Relaxed structures from a DFT study of Ir(EtCp)(cod) adsorbed on Ir(111) precovered with 5.0 O per nm²

They can include metastable forms and reference structures, such as a clean host or a free molecule. Learned potentials proposed many of the starting structures, and made any amorphous part.

A slab (C15H21Ir151O8), relaxed in rev-vdW-DF2 with the first 100 atoms held:
195
Lattice="13.643 0 0 -6.8215 11.8152 0 0 0 32.5" pbc="T T F"
Ir 1.364 0.788 6
Ir 4.093 0.788 6
Ir 6.821 0.788 6
Ir 9.55 0.788 6
Ir 12.279 0.788 6
Ir 0 3.151 6
Ir 2.729 3.151 6
Ir 5.457 3.151 6
Ir 8.186 3.151 6
Ir 10.914 3.151 6
Ir -1.364 5.514 6
Ir 1.364 5.514 6
Ir 4.093 5.514 6
Ir 6.822 5.514 6
Ir 9.55 5.514 6
Ir -2.729 7.877 6
Ir 0 7.877 6
Ir 2.729 7.877 6
Ir 5.457 7.877 6
Ir 8.186 7.877 6
Ir -4.093 10.24 6
Ir -1.364 10.24 6
Ir 1.364 10.24 6
Ir 4.093 10.24 6
Ir 6.822 10.24 6
Ir 0 0 8.228
Ir 2.729 0 8.228
Ir 5.457 0 8.228
Ir 8.186 0 8.228
Ir 10.914 0 8.228
Ir -1.364 2.363 8.228
Ir 1.364 2.363 8.228
Ir 4.093 2.363 8.228
Ir 6.822 2.363 8.228
Ir 9.55 2.363 8.228
Ir -2.729 4.726 8.228
Ir 0 4.726 8.228
Ir 2.729 4.726 8.228
Ir 5.457 4.726 8.228
Ir 8.186 4.726 8.228
Ir -4.093 7.089 8.228
Ir -1.364 7.089 8.228
Ir 1.364 7.089 8.228
Ir 4.093 7.089 8.228
Ir 6.821 7.089 8.228
Ir -5.457 9.452 8.228
Ir -2.729 9.452 8.228
Ir 0 9.452 8.228
Ir 2.729 9.452 8.228
Ir 5.457 9.452 8.228
Ir 0 1.575 10.456
Ir 2.729 1.575 10.456
Ir 5.457 1.575 10.456
Ir 8.186 1.575 10.456
Ir 10.914 1.575 10.456
Ir -1.364 3.938 10.456
Ir 1.364 3.938 10.456
Ir 4.093 3.938 10.456
Ir 6.822 3.938 10.456
Ir 9.55 3.938 10.456
Ir -2.729 6.301 10.456
Ir 0 6.301 10.456
Ir 2.729 6.301 10.456
Ir 5.457 6.301 10.456
Ir 8.186 6.301 10.456
Ir -4.093 8.665 10.456
Ir -1.364 8.665 10.456
Ir 1.364 8.665 10.456
Ir 4.093 8.665 10.456
Ir 6.821 8.665 10.456
Ir -5.457 11.027 10.456
Ir -2.729 11.027 10.456
Ir 0 11.027 10.456
Ir 2.729 11.027 10.456
Ir 5.457 11.027 10.456
Ir 1.364 0.788 12.684
Ir 4.093 0.788 12.684
Ir 6.821 0.788 12.684
Ir 9.55 0.788 12.684
Ir 12.279 0.788 12.684
Ir 0 3.151 12.684
Ir 2.729 3.151 12.684
Ir 5.457 3.151 12.684
Ir 8.186 3.151 12.684
Ir 10.914 3.151 12.684
Ir -1.364 5.514 12.684
Ir 1.364 5.514 12.684
Ir 4.093 5.514 12.684
Ir 6.822 5.514 12.684
Ir 9.55 5.514 12.684
Ir -2.729 7.877 12.684
Ir 0 7.877 12.684
Ir 2.729 7.877 12.684
Ir 5.457 7.877 12.684
Ir 8.186 7.877 12.684
Ir -4.093 10.24 12.684
Ir -1.364 10.24 12.684
Ir 1.364 10.24 12.684
Ir 4.093 10.24 12.684
Ir 6.822 10.24 12.684
Ir 2.729 0.018 14.914
Ir 5.46 0.001 14.887
Ir 10.916 0.017 14.902
Ir 4.093 2.35 14.924
Ir -1.352 2.364 14.908
Ir 1.36 2.369 14.877
Ir 6.822 2.38 14.907
Ir 9.539 2.355 14.903
Ir -2.722 4.736 14.906
Ir 0.001 4.726 14.929
Ir 2.724 4.73 14.887
Ir 5.44 4.72 14.909
Ir 8.199 4.717 14.902
Ir -1.363 7.083 14.876
Ir 1.364 7.082 14.888
Ir 4.108 7.097 14.918
Ir 6.819 7.089 14.878
Ir 9.535 7.08 14.902
Ir -2.714 9.445 14.913
Ir 2.717 9.44 14.909
Ir -5.439 9.463 14.922
Ir -0.008 9.459 14.923
Ir 5.455 9.452 14.882
Ir 1.377 11.807 14.908
Ir 6.809 11.804 14.904
Ir -0.02 1.545 17.134
Ir 5.47 1.585 17.131
Ir 8.183 1.574 17.123
Ir 10.918 1.588 17.118
Ir 4.091 3.928 17.11
Ir 9.56 3.932 17.12
Ir -1.316 3.965 17.14
Ir 6.826 3.953 17.115
Ir -2.761 6.301 17.119
Ir 2.781 6.331 17.072
Ir 5.425 6.333 17.149
Ir 8.17 6.286 17.112
Ir 4.103 8.623 17.145
Ir -4.138 8.673 17.117
Ir 1.351 8.665 17.105
Ir 6.862 8.685 17.072
Ir -5.471 10.989 17.116
Ir -2.722 11.029 17.09
Ir 0.017 11.035 17.126
Ir 2.743 11.024 17.12
Ir 5.433 11.02 17.117
Ir 2.783 1.561 17.204
Ir 1.326 3.992 17.169
Ir 0.031 6.243 17.164
Ir -1.344 8.715 17.201
O 1.33 0.737 18.442
O 10.935 3.168 18.449
O -2.796 7.883 18.436
O 6.82 0.79 18.466
O 2.702 3.236 18.45
O 6.798 5.528 18.455
O 0.06 7.815 18.457
O 4.088 10.216 18.452
H -2.745 10.831 19.102
H -4.683 9.63 19.545
H 10.091 5.777 19.829
C -2.986 10.881 20.219
H -1.327 9.495 20.314
H 3.725 0.143 20.414
H -1.183 5.233 20.431
H 7.732 6.858 20.356
C -4.282 10.134 20.44
H -1.533 6.949 20.741
C 10.379 5.642 20.885
C -1.805 10.247 20.963
H 10.176 4.577 21.109
C -1.772 5.923 21.054
H 7.345 10.315 21.179
H -1.029 11.004 21.186
C 8.17 6.96 21.348
C -5.248 10.524 21.418
C 9.466 6.468 21.734
H 1.629 0.815 21.893
Ir -4.236 8.725 22.028
H -1.446 5.789 22.097
C -2.274 9.547 22.222
C -5.037 11.657 22.398
H 3.904 0.377 22.503
C 7.526 7.523 22.497
H 6.537 7.973 22.513
H -1.581 8.781 22.59
C 9.638 6.825 23.124
C -3.649 11.591 23.064
C -3.144 10.155 23.189
H -5.816 11.583 23.173
C 8.423 7.434 23.601
H -3.136 6.592 23.735
H 3.12 0.227 24.066
H -3.053 9.788 24.218
H 8.232 7.781 24.613

A slab (C15H21Ir151O8), relaxed in rev-vdW-DF2 with the first 100 atoms held:
195
Lattice="13.643 0 0 -6.8215 11.8152 0 0 0 32.5" pbc="T T F"
Ir 1.364 0.788 6
Ir 4.093 0.788 6
Ir 6.821 0.788 6
Ir 9.55 0.788 6
Ir 12.279 0.788 6
Ir 0 3.151 6
Ir 2.729 3.151 6
Ir 5.457 3.151 6
Ir 8.186 3.151 6
Ir 10.914 3.151 6
Ir -1.364 5.514 6
Ir 1.364 5.514 6
Ir 4.093 5.514 6
Ir 6.822 5.514 6
Ir 9.55 5.514 6
Ir -2.729 7.877 6
Ir 0 7.877 6
Ir 2.729 7.877 6
Ir 5.457 7.877 6
Ir 8.186 7.877 6
Ir -4.093 10.24 6
Ir -1.364 10.24 6
Ir 1.364 10.24 6
Ir 4.093 10.24 6
Ir 6.822 10.24 6
Ir 0 0 8.228
Ir 2.729 0 8.228
Ir 5.457 0 8.228
Ir 8.186 0 8.228
Ir 10.914 0 8.228
Ir -1.364 2.363 8.228
Ir 1.364 2.363 8.228
Ir 4.093 2.363 8.228
Ir 6.822 2.363 8.228
Ir 9.55 2.363 8.228
Ir -2.729 4.726 8.228
Ir 0 4.726 8.228
Ir 2.729 4.726 8.228
Ir 5.457 4.726 8.228
Ir 8.186 4.726 8.228
Ir -4.093 7.089 8.228
Ir -1.364 7.089 8.228
Ir 1.364 7.089 8.228
Ir 4.093 7.089 8.228
Ir 6.821 7.089 8.228
Ir -5.457 9.452 8.228
Ir -2.729 9.452 8.228
Ir 0 9.452 8.228
Ir 2.729 9.452 8.228
Ir 5.457 9.452 8.228
Ir 0 1.575 10.456
Ir 2.729 1.575 10.456
Ir 5.457 1.575 10.456
Ir 8.186 1.575 10.456
Ir 10.914 1.575 10.456
Ir -1.364 3.938 10.456
Ir 1.364 3.938 10.456
Ir 4.093 3.938 10.456
Ir 6.822 3.938 10.456
Ir 9.55 3.938 10.456
Ir -2.729 6.301 10.456
Ir 0 6.301 10.456
Ir 2.729 6.301 10.456
Ir 5.457 6.301 10.456
Ir 8.186 6.301 10.456
Ir -4.093 8.665 10.456
Ir -1.364 8.665 10.456
Ir 1.364 8.665 10.456
Ir 4.093 8.665 10.456
Ir 6.821 8.665 10.456
Ir -5.457 11.027 10.456
Ir -2.729 11.027 10.456
Ir 0 11.027 10.456
Ir 2.729 11.027 10.456
Ir 5.457 11.027 10.456
Ir 1.364 0.788 12.684
Ir 4.093 0.788 12.684
Ir 6.821 0.788 12.684
Ir 9.55 0.788 12.684
Ir 12.279 0.788 12.684
Ir 0 3.151 12.684
Ir 2.729 3.151 12.684
Ir 5.457 3.151 12.684
Ir 8.186 3.151 12.684
Ir 10.914 3.151 12.684
Ir -1.364 5.514 12.684
Ir 1.364 5.514 12.684
Ir 4.093 5.514 12.684
Ir 6.822 5.514 12.684
Ir 9.55 5.514 12.684
Ir -2.729 7.877 12.684
Ir 0 7.877 12.684
Ir 2.729 7.877 12.684
Ir 5.457 7.877 12.684
Ir 8.186 7.877 12.684
Ir -4.093 10.24 12.684
Ir -1.364 10.24 12.684
Ir 1.364 10.24 12.684
Ir 4.093 10.24 12.684
Ir 6.822 10.24 12.684
Ir 10.916 -0.001 14.944
Ir 13.639 0 14.879
Ir 9.537 2.348 14.906
Ir 1.383 2.374 14.92
Ir 4.109 2.353 14.914
Ir 6.812 2.371 14.918
Ir 12.275 2.36 14.88
Ir -2.727 4.744 14.896
Ir -0.012 4.714 14.905
Ir 2.729 4.745 14.911
Ir 5.46 4.727 14.882
Ir 8.199 4.718 14.908
Ir -1.352 7.093 14.905
Ir 1.36 7.095 14.876
Ir 4.092 7.074 14.92
Ir 6.822 7.107 14.907
Ir 9.539 7.083 14.902
Ir -5.444 9.445 14.901
Ir 5.436 9.447 14.907
Ir -2.721 9.464 14.905
Ir 0.004 9.454 14.926
Ir 2.724 9.465 14.902
Ir -4.107 11.807 14.906
Ir -1.364 11.81 14.879
Ir 1.371 11.805 14.9
Ir 0.046 1.6 17.075
Ir 2.687 1.595 17.131
Ir 8.165 1.583 17.085
Ir 10.944 1.561 17.114
Ir -1.385 3.941 17.109
Ir 1.361 3.895 17.125
Ir 4.1 3.94 17.076
Ir 6.832 3.949 17.128
Ir 9.566 3.939 17.115
Ir -2.726 6.313 17.115
Ir -0.019 6.273 17.127
Ir 5.469 6.306 17.131
Ir 8.183 6.302 17.119
Ir 4.098 8.645 17.091
Ir -4.082 8.661 17.121
Ir -1.322 8.689 17.137
Ir 6.828 8.681 17.114
Ir -5.468 11.011 17.114
Ir -2.762 11.029 17.124
Ir 5.454 11.058 17.126
Ir 5.471 1.637 17.218
Ir 2.787 6.267 17.206
Ir 1.317 8.709 17.16
Ir 0.018 10.97 17.15
Ir 2.779 11.057 17.185
O 4.024 0.784 18.439
O 1.321 5.46 18.439
O -2.71 7.891 18.445
O 2.688 7.935 18.437
O 6.882 0.728 18.458
O 10.912 3.153 18.457
O 6.825 5.521 18.464
O 6.807 10.251 18.462
C 2.768 11.109 19.448
H 1.693 10.848 19.502
H 9.478 1.553 19.796
C 10.003 0.617 19.98
H 3.692 9.101 20.016
H -0.926 1.966 20.056
C 3.73 10.184 20.093
C 11.296 0.514 20.577
C 4.79 10.932 20.66
C 12.18 1.651 20.973
H 5.7 10.513 21.082
H 11.556 2.518 21.246
H 0.255 0.549 21.745
Ir 2.814 11.257 21.795
H 7.577 1.149 22.009
C -0.454 1.325 22.071
H 2.044 8.706 22.237
H 0.134 2.216 22.327
H -0.15 9.645 22.372
C 8.053 0.497 22.753
C 1.926 9.625 22.826
H 9.68 1.91 22.903
H 12.687 0.966 22.982
C 0.493 9.93 23.22
C 9.306 0.949 23.276
H -0.76 11.7 23.285
H 3.982 9.467 23.454
C 0.273 11.422 23.539
C 3.07 10.063 23.565
H 0.181 9.294 24.07
C 9.855 0.551 24.63
H 0.384 11.616 24.617
H 10.904 0.881 24.675
C 2.966 10.845 24.868
H 9.325 1.097 25.434
H 2.034 10.574 25.386
H 3.786 10.544 25.536

A slab (C15H21Ir151O8), relaxed in rev-vdW-DF2 with the first 100 atoms held:
195
Lattice="13.643 0 0 -6.8215 11.8152 0 0 0 32.5" pbc="T T F"
Ir 1.364 0.788 6
Ir 4.093 0.788 6
Ir 6.821 0.788 6
Ir 9.55 0.788 6
Ir 12.279 0.788 6
Ir 0 3.151 6
Ir 2.729 3.151 6
Ir 5.457 3.151 6
Ir 8.186 3.151 6
Ir 10.914 3.151 6
Ir -1.364 5.514 6
Ir 1.364 5.514 6
Ir 4.093 5.514 6
Ir 6.822 5.514 6
Ir 9.55 5.514 6
Ir -2.729 7.877 6
Ir 0 7.877 6
Ir 2.729 7.877 6
Ir 5.457 7.877 6
Ir 8.186 7.877 6
Ir -4.093 10.24 6
Ir -1.364 10.24 6
Ir 1.364 10.24 6
Ir 4.093 10.24 6
Ir 6.822 10.24 6
Ir 0 0 8.228
Ir 2.729 0 8.228
Ir 5.457 0 8.228
Ir 8.186 0 8.228
Ir 10.914 0 8.228
Ir -1.364 2.363 8.228
Ir 1.364 2.363 8.228
Ir 4.093 2.363 8.228
Ir 6.822 2.363 8.228
Ir 9.55 2.363 8.228
Ir -2.729 4.726 8.228
Ir 0 4.726 8.228
Ir 2.729 4.726 8.228
Ir 5.457 4.726 8.228
Ir 8.186 4.726 8.228
Ir -4.093 7.089 8.228
Ir -1.364 7.089 8.228
Ir 1.364 7.089 8.228
Ir 4.093 7.089 8.228
Ir 6.821 7.089 8.228
Ir -5.457 9.452 8.228
Ir -2.729 9.452 8.228
Ir 0 9.452 8.228
Ir 2.729 9.452 8.228
Ir 5.457 9.452 8.228
Ir 0 1.575 10.456
Ir 2.729 1.575 10.456
Ir 5.457 1.575 10.456
Ir 8.186 1.575 10.456
Ir 10.914 1.575 10.456
Ir -1.364 3.938 10.456
Ir 1.364 3.938 10.456
Ir 4.093 3.938 10.456
Ir 6.822 3.938 10.456
Ir 9.55 3.938 10.456
Ir -2.729 6.301 10.456
Ir 0 6.301 10.456
Ir 2.729 6.301 10.456
Ir 5.457 6.301 10.456
Ir 8.186 6.301 10.456
Ir -4.093 8.665 10.456
Ir -1.364 8.665 10.456
Ir 1.364 8.665 10.456
Ir 4.093 8.665 10.456
Ir 6.821 8.665 10.456
Ir -5.457 11.027 10.456
Ir -2.729 11.027 10.456
Ir 0 11.027 10.456
Ir 2.729 11.027 10.456
Ir 5.457 11.027 10.456
Ir 1.364 0.788 12.684
Ir 4.093 0.788 12.684
Ir 6.821 0.788 12.684
Ir 9.55 0.788 12.684
Ir 12.279 0.788 12.684
Ir 0 3.151 12.684
Ir 2.729 3.151 12.684
Ir 5.457 3.151 12.684
Ir 8.186 3.151 12.684
Ir 10.914 3.151 12.684
Ir -1.364 5.514 12.684
Ir 1.364 5.514 12.684
Ir 4.093 5.514 12.684
Ir 6.822 5.514 12.684
Ir 9.55 5.514 12.684
Ir -2.729 7.877 12.684
Ir 0 7.877 12.684
Ir 2.729 7.877 12.684
Ir 5.457 7.877 12.684
Ir 8.186 7.877 12.684
Ir -4.093 10.24 12.684
Ir -1.364 10.24 12.684
Ir 1.364 10.24 12.684
Ir 4.093 10.24 12.684
Ir 6.822 10.24 12.684
Ir -0.003 0.007 14.879
Ir 5.457 0.017 14.905
Ir 10.922 0 14.905
Ir -1.364 2.362 14.925
Ir 1.358 2.363 14.881
Ir 4.081 2.354 14.9
Ir 6.834 2.356 14.899
Ir 9.557 2.373 14.906
Ir -0.002 4.723 14.882
Ir 2.744 4.716 14.898
Ir 5.459 4.741 14.898
Ir 8.174 4.715 14.907
Ir 10.916 4.721 14.879
Ir -4.082 7.081 14.91
Ir -1.376 7.093 14.921
Ir 1.353 7.083 14.918
Ir 4.089 7.094 14.879
Ir 6.839 7.1 14.929
Ir -2.731 9.452 14.884
Ir 0.003 9.45 14.893
Ir 2.736 9.456 14.926
Ir 5.455 9.452 14.874
Ir 8.171 9.461 14.942
Ir -4.096 11.797 14.929
Ir 1.358 11.803 14.903
Ir 2.733 1.575 17.105
Ir 5.465 1.588 17.112
Ir 8.2 1.565 17.124
Ir 10.966 1.605 17.139
Ir 6.806 3.925 17.107
Ir 9.521 3.934 17.126
Ir 1.416 3.957 17.07
Ir 4.069 3.963 17.128
Ir 0.016 6.332 17.107
Ir 2.694 6.261 17.067
Ir 5.455 6.298 17.109
Ir 8.18 6.282 17.116
Ir 1.412 8.644 17.109
Ir -4.085 8.663 17.077
Ir -1.357 8.668 17.136
Ir 4.054 8.671 17.14
Ir -2.715 11.034 17.129
Ir -0.011 11.036 17.114
Ir 2.745 10.986 17.122
Ir 5.439 11.038 17.14
Ir -0.031 1.639 17.163
Ir -1.332 3.884 17.16
Ir -2.715 6.364 17.216
Ir 6.869 8.623 17.206
Ir -5.394 11.017 17.214
O 9.573 0.78 18.429
O 1.349 0.879 18.446
O -1.301 5.464 18.437
O 5.393 7.839 18.446
O 6.782 10.266 18.44
O 5.44 3.161 18.451
O 9.5 5.492 18.458
O -1.366 10.239 18.464
H 1.123 8.391 19.213
H 0.867 5.216 19.642
H 0.786 10.697 19.674
H 3.269 7.372 19.764
C 1.677 8.791 20.129
H 3.584 4.98 20.15
H 2.506 2.707 20.369
C 2.916 8.151 20.452
C 1.357 10.232 20.492
H 4.543 9.567 20.645
H 2.284 10.818 20.572
H 4.246 2.654 20.729
C 0.875 5.386 20.718
C 3.279 3.046 21.075
C 3.322 4.581 21.145
H -1.254 5.99 21.151
C 4.004 8.824 21.263
C -0.252 5.786 21.519
H 4.746 8.054 21.524
H -0.547 10.219 21.512
C 2.004 5.139 21.577
Ir 1.351 7.352 21.659
H 4.113 4.909 21.84
C 0.52 10.287 21.778
H 3.052 2.611 22.059
H 0.656 11.259 22.29
H 3.22 10.529 22.393
C 3.442 9.462 22.55
C 0.846 9.143 22.712
C 1.59 5.46 22.904
C 0.211 5.876 22.871
C 2.185 8.749 23.052
H 4.208 9.427 23.338
H 0.074 8.942 23.465
H -0.383 6.166 23.734
H 2.22 5.412 23.789
H 2.304 8.255 24.022

A slab (C15H21Ir151O8), relaxed in rev-vdW-DF2 with the first 100 atoms held:
195
Lattice="13.643 0 0 -6.8215 11.8152 0 0 0 32.5" pbc="T T F"
Ir 1.364 0.788 6
Ir 4.093 0.788 6
Ir 6.821 0.788 6
Ir 9.55 0.788 6
Ir 12.279 0.788 6
Ir 0 3.151 6
Ir 2.729 3.151 6
Ir 5.457 3.151 6
Ir 8.186 3.151 6
Ir 10.914 3.151 6
Ir -1.364 5.514 6
Ir 1.364 5.514 6
Ir 4.093 5.514 6
Ir 6.822 5.514 6
Ir 9.55 5.514 6
Ir -2.729 7.877 6
Ir 0 7.877 6
Ir 2.729 7.877 6
Ir 5.457 7.877 6
Ir 8.186 7.877 6
Ir -4.093 10.24 6
Ir -1.364 10.24 6
Ir 1.364 10.24 6
Ir 4.093 10.24 6
Ir 6.822 10.24 6
Ir 0 0 8.228
Ir 2.729 0 8.228
Ir 5.457 0 8.228
Ir 8.186 0 8.228
Ir 10.914 0 8.228
Ir -1.364 2.363 8.228
Ir 1.364 2.363 8.228
Ir 4.093 2.363 8.228
Ir 6.822 2.363 8.228
Ir 9.55 2.363 8.228
Ir -2.729 4.726 8.228
Ir 0 4.726 8.228
Ir 2.729 4.726 8.228
Ir 5.457 4.726 8.228
Ir 8.186 4.726 8.228
Ir -4.093 7.089 8.228
Ir -1.364 7.089 8.228
Ir 1.364 7.089 8.228
Ir 4.093 7.089 8.228
Ir 6.821 7.089 8.228
Ir -5.457 9.452 8.228
Ir -2.729 9.452 8.228
Ir 0 9.452 8.228
Ir 2.729 9.452 8.228
Ir 5.457 9.452 8.228
Ir 0 1.575 10.456
Ir 2.729 1.575 10.456
Ir 5.457 1.575 10.456
Ir 8.186 1.575 10.456
Ir 10.914 1.575 10.456
Ir -1.364 3.938 10.456
Ir 1.364 3.938 10.456
Ir 4.093 3.938 10.456
Ir 6.822 3.938 10.456
Ir 9.55 3.938 10.456
Ir -2.729 6.301 10.456
Ir 0 6.301 10.456
Ir 2.729 6.301 10.456
Ir 5.457 6.301 10.456
Ir 8.186 6.301 10.456
Ir -4.093 8.665 10.456
Ir -1.364 8.665 10.456
Ir 1.364 8.665 10.456
Ir 4.093 8.665 10.456
Ir 6.821 8.665 10.456
Ir -5.457 11.027 10.456
Ir -2.729 11.027 10.456
Ir 0 11.027 10.456
Ir 2.729 11.027 10.456
Ir 5.457 11.027 10.456
Ir 1.364 0.788 12.684
Ir 4.093 0.788 12.684
Ir 6.821 0.788 12.684
Ir 9.55 0.788 12.684
Ir 12.279 0.788 12.684
Ir 0 3.151 12.684
Ir 2.729 3.151 12.684
Ir 5.457 3.151 12.684
Ir 8.186 3.151 12.684
Ir 10.914 3.151 12.684
Ir -1.364 5.514 12.684
Ir 1.364 5.514 12.684
Ir 4.093 5.514 12.684
Ir 6.822 5.514 12.684
Ir 9.55 5.514 12.684
Ir -2.729 7.877 12.684
Ir 0 7.877 12.684
Ir 2.729 7.877 12.684
Ir 5.457 7.877 12.684
Ir 8.186 7.877 12.684
Ir -4.093 10.24 12.684
Ir -1.364 10.24 12.684
Ir 1.364 10.24 12.684
Ir 4.093 10.24 12.684
Ir 6.822 10.24 12.684
Ir -0.003 0.007 14.879
Ir 5.457 0.016 14.905
Ir 10.922 0 14.905
Ir -1.364 2.362 14.925
Ir 1.358 2.362 14.881
Ir 4.081 2.354 14.9
Ir 6.834 2.355 14.899
Ir 9.557 2.373 14.906
Ir -0.002 4.722 14.882
Ir 2.744 4.715 14.898
Ir 5.458 4.74 14.898
Ir 8.174 4.715 14.907
Ir 10.916 4.721 14.879
Ir -4.082 7.081 14.91
Ir -1.376 7.093 14.921
Ir 1.353 7.083 14.918
Ir 4.089 7.093 14.879
Ir 6.839 7.1 14.929
Ir -2.73 9.452 14.884
Ir 0.003 9.45 14.893
Ir 2.736 9.456 14.926
Ir 5.455 9.452 14.874
Ir 8.171 9.461 14.942
Ir -4.096 11.797 14.928
Ir 1.358 11.803 14.903
Ir 2.732 1.575 17.105
Ir 5.466 1.588 17.112
Ir 8.2 1.565 17.125
Ir 10.966 1.605 17.139
Ir 6.806 3.925 17.107
Ir 9.521 3.933 17.126
Ir 1.416 3.957 17.07
Ir 4.069 3.963 17.127
Ir 0.016 6.331 17.107
Ir 2.694 6.26 17.067
Ir 5.456 6.298 17.109
Ir 8.18 6.282 17.116
Ir 1.412 8.643 17.108
Ir -4.085 8.663 17.077
Ir -1.356 8.668 17.136
Ir 4.054 8.67 17.14
Ir -2.714 11.034 17.13
Ir -0.011 11.035 17.114
Ir 2.744 10.985 17.124
Ir 5.438 11.038 17.14
Ir -0.031 1.639 17.163
Ir -1.332 3.884 17.16
Ir -2.714 6.364 17.216
Ir 6.869 8.623 17.206
Ir -5.393 11.017 17.214
O 9.573 0.779 18.429
O 1.349 0.878 18.446
O -1.301 5.464 18.438
O 5.393 7.839 18.445
O 6.781 10.265 18.44
O 5.441 3.161 18.451
O 9.5 5.491 18.458
O -1.366 10.238 18.465
H 1.115 8.361 19.219
H 0.858 5.178 19.644
H 3.262 7.331 19.748
H 0.779 10.66 19.696
H 3.579 4.925 20.127
C 1.677 8.753 20.133
H 2.498 2.655 20.365
C 2.917 8.11 20.441
C 1.36 10.193 20.504
H 4.55 9.523 20.62
H 2.289 10.778 20.574
H 4.241 2.6 20.712
C 0.877 5.346 20.72
C 3.278 2.996 21.063
C 3.326 4.531 21.127
H -1.246 5.953 21.173
C 4.016 8.779 21.242
C -0.242 5.747 21.531
H 4.76 8.006 21.492
C 2.013 5.093 21.569
H -0.529 10.18 21.55
Ir 1.365 7.309 21.662
H 4.124 4.859 21.813
C 0.542 10.244 21.802
H 3.058 2.566 22.052
H 0.686 11.214 22.316
H 3.247 10.481 22.386
C 3.47 9.414 22.537
C 0.877 9.096 22.728
C 1.611 5.412 22.9
C 0.234 5.833 22.88
C 2.219 8.699 23.051
H 4.245 9.375 23.316
H 0.113 8.895 23.489
H -0.353 6.121 23.749
H 2.25 5.36 23.779
H 2.348 8.2 24.017
